Relaxed structures: Im-3m Mo(110) on P63mc BeO(11-20)

6 cells of Mo(110) on 2 of BeO(11-20), with [1-10] along [0001]; the film is strained by −1.4% and −1.9% in the plane and +1.2% along its normal. The learned potential PET-MAD placed the film on the substrate, for up to three pairs of terminations. DFT then relaxed up to 6 Å on each side of the interface, with the rest of the substrate held and the rest of the film rigid, and the same atoms of each slab alone.

The interface (Be48Mo36O48), relaxed in r2SCAN+rVV10:
132
Lattice="4.3662 0 0 0 9.3139 0 0 0 43.2" pbc="T T F"
O 2.756 0.756 7.59
O 0.573 3.904 7.591
O 2.756 5.413 7.59
O 0.573 8.561 7.591
Be 4.259 0.61 7.771
Be 2.075 4.052 7.771
Be 4.259 5.266 7.771
Be 2.075 8.709 7.771
O 0.538 1.551 8.886
Be 2.186 1.57 8.854
Be 0.002 3.09 8.854
O 2.72 3.109 8.885
O 0.538 6.208 8.886
Be 2.186 6.227 8.854
Be 0.002 7.746 8.854
O 2.72 7.766 8.885
O 2.716 0.781 10.243
O 0.533 3.877 10.244
O 2.716 5.438 10.243
O 0.533 8.534 10.244
Be 4.362 0.772 10.259
Be 2.179 3.886 10.26
Be 4.362 5.429 10.259
Be 2.179 8.543 10.26
O 0.533 1.552 11.581
Be 2.183 1.552 11.581
Be 0 3.105 11.581
O 2.716 3.105 11.581
O 0.533 6.209 11.581
Be 2.183 6.209 11.581
Be 0 7.762 11.581
O 2.716 7.762 11.581
Be 0 0.776 12.926
O 2.716 0.776 12.926
O 0.533 3.881 12.926
Be 2.183 3.881 12.926
Be 0 5.433 12.926
O 2.716 5.433 12.926
O 0.533 8.538 12.926
Be 2.183 8.538 12.926
O 0.533 1.552 14.27
Be 2.183 1.552 14.27
Be 0 3.105 14.27
O 2.716 3.105 14.27
O 0.533 6.209 14.27
Be 2.183 6.209 14.27
Be 0 7.762 14.27
O 2.716 7.762 14.27
Be 0 0.776 15.614
O 2.716 0.776 15.614
O 0.533 3.881 15.614
Be 2.183 3.881 15.614
Be 0 5.433 15.614
O 2.716 5.433 15.614
O 0.533 8.538 15.614
Be 2.183 8.538 15.614
O 0.533 1.552 16.959
Be 2.183 1.552 16.959
Be 0 3.105 16.959
O 2.716 3.105 16.959
O 0.533 6.209 16.959
Be 2.183 6.209 16.959
Be 0 7.762 16.959
O 2.716 7.762 16.959
O 2.715 0.774 18.315
Be 4.365 0.772 18.317
O 0.532 3.88 18.288
Be 2.18 3.876 18.291
O 2.716 5.435 18.288
Be 4.363 5.438 18.291
O 0.532 8.54 18.315
Be 2.182 8.542 18.317
O 2.715 3.08 19.617
Be 4.362 3.082 19.615
O 0.532 6.234 19.617
Be 2.179 6.232 19.615
O 0.527 1.528 19.669
Be 2.176 1.533 19.67
O 2.71 7.786 19.669
Be 4.359 7.781 19.67
O 0.544 3.908 20.909
Be 2.174 3.902 20.926
O 2.727 5.406 20.909
Be 4.357 5.412 20.926
O 2.711 0.776 21.088
Be 4.357 0.789 21.091
O 0.528 8.538 21.088
Be 2.174 8.525 21.091
O 2.753 3.197 22.23
Be 4.318 3.178 22.195
O 0.57 6.117 22.23
Be 2.135 6.136 22.195
O 0.554 1.742 22.289
Be 2.128 1.724 22.297
O 2.738 7.572 22.289
Be 4.311 7.59 22.297
Mo 2.808 3.885 24.37
Mo 0.625 5.43 24.37
Mo 0.717 2.178 24.532
Mo 2.9 7.137 24.532
Mo 2.912 0.751 24.697
Mo 0.728 8.564 24.697
Mo 2.885 2.38 26.719
Mo 0.68 3.864 26.668
Mo 2.863 5.452 26.668
Mo 0.702 6.935 26.72
Mo 0.734 0.763 26.814
Mo 2.917 8.553 26.814
Mo 2.896 0.818 29.006
Mo 0.707 2.316 28.981
Mo 2.878 3.921 28.961
Mo 0.695 5.395 28.961
Mo 2.89 6.999 28.981
Mo 0.713 8.498 29.006
Mo 0.705 0.777 31.236
Mo 2.888 2.329 31.236
Mo 0.705 3.882 31.236
Mo 2.888 5.434 31.236
Mo 0.705 6.986 31.236
Mo 2.888 8.538 31.236
Mo 2.889 0.774 33.485
Mo 0.706 2.326 33.485
Mo 2.889 3.878 33.485
Mo 0.706 5.431 33.485
Mo 2.889 6.983 33.485
Mo 0.706 8.535 33.485
Mo 0.704 0.775 35.66
Mo 2.887 2.328 35.66
Mo 0.704 3.88 35.66
Mo 2.887 5.432 35.66
Mo 0.704 6.985 35.66
Mo 2.887 8.537 35.66

The strained slab of Im-3m Mo(110) alone (Mo36), relaxed in r2SCAN+rVV10:
36
Lattice="4.3662 0 0 0 9.3139 0 0 0 25.6" pbc="T T F"
Mo 2.799 0.782 7.263
Mo 0.616 2.334 7.263
Mo 2.8 3.886 7.263
Mo 0.616 5.439 7.263
Mo 2.799 6.991 7.263
Mo 0.615 8.543 7.263
Mo 0.616 0.782 9.422
Mo 2.799 2.335 9.422
Mo 0.616 3.887 9.422
Mo 2.799 5.44 9.422
Mo 0.616 6.992 9.422
Mo 2.799 8.544 9.422
Mo 2.799 0.783 11.668
Mo 0.616 2.335 11.668
Mo 2.799 3.888 11.668
Mo 0.616 5.44 11.668
Mo 2.799 6.992 11.667
Mo 0.616 8.544 11.667
Mo 0.616 0.784 13.921
Mo 2.799 2.336 13.921
Mo 0.616 3.888 13.921
Mo 2.799 5.44 13.921
Mo 0.616 6.993 13.921
Mo 2.799 8.545 13.921
Mo 2.8 0.78 16.17
Mo 0.617 2.333 16.17
Mo 2.8 3.885 16.17
Mo 0.617 5.437 16.17
Mo 2.8 6.989 16.17
Mo 0.617 8.542 16.17
Mo 0.615 0.782 18.344
Mo 2.798 2.334 18.344
Mo 0.615 3.886 18.344
Mo 2.798 5.439 18.344
Mo 0.615 6.991 18.344
Mo 2.798 8.543 18.344
